Relaxed point defects in Mg2Ni3Pt (P63/mmc)

Each is one defect in a periodic cell, named by the atoms that it adds and removes. Nearby atoms may have rearranged, and its site needn't be the most stable one. Unless it was free, the lattice is the bulk crystal's, which may come from another functional.

One Mg vacancy (Mg15Ni24Pt8, net moment 9 μB), relaxed in r2SCAN:
47
Lattice="-4.7915 0 8.2968 -4.7915 0 -8.2968 4.7915 -8.2992 0" pbc="T T T"
Ni -1.233 -7.612 -6.229
Ni -2.416 -5.563 -6.23
Ni -3.627 -3.44 -6.208
Ni -4.792 -1.421 -6.208
Mg 0 -5.536 -4.87
Mg -2.396 -1.383 -4.698
Pt -2.381 -4.158 -4.153
Pt 0 -8.285 -4.147
Mg -2.378 -6.911 -3.591
Mg -4.792 -2.762 -3.578
Ni 0 -6.883 -2.064
Ni -3.62 -4.858 -2.088
Ni -1.169 -4.867 -2.074
Ni 1.169 -4.867 -2.074
Ni -2.401 -2.734 -2.079
Ni -6.017 -0.707 -2.068
Ni -3.566 -0.707 -2.068
Ni -1.23 -0.703 -2.081
Mg -2.549 -6.829 -0.462
Mg 2.549 -6.829 -0.462
Mg -4.792 -2.942 -0.464
Mg 0 -2.766 -0.544
Pt -2.355 -4.127 0.002
Pt 2.355 -4.127 0.002
Pt -4.792 0 -0.013
Pt 0 -0.047 0.002
Mg 0 -5.558 0.526
Mg -7.167 -1.372 0.524
Mg -2.416 -1.372 0.524
Ni -3.558 -7.612 2.068
Ni -1.227 -7.592 2.061
Ni 1.227 -7.592 2.061
Ni -2.375 -5.563 2.067
Ni -5.975 -3.427 2.065
Ni -3.608 -3.427 2.065
Ni -1.165 -3.44 2.089
Ni -4.792 -1.417 2.059
Mg 0 -5.536 3.597
Mg -2.396 -1.383 3.599
Pt -2.41 -4.158 4.144
Pt -4.792 -0.003 4.137
Mg -2.414 -6.911 4.706
Mg -4.792 -2.784 4.685
Ni 0 -6.886 6.206
Ni -1.172 -4.858 6.209
Ni -2.39 -2.734 6.218
Ni -3.562 -0.703 6.216
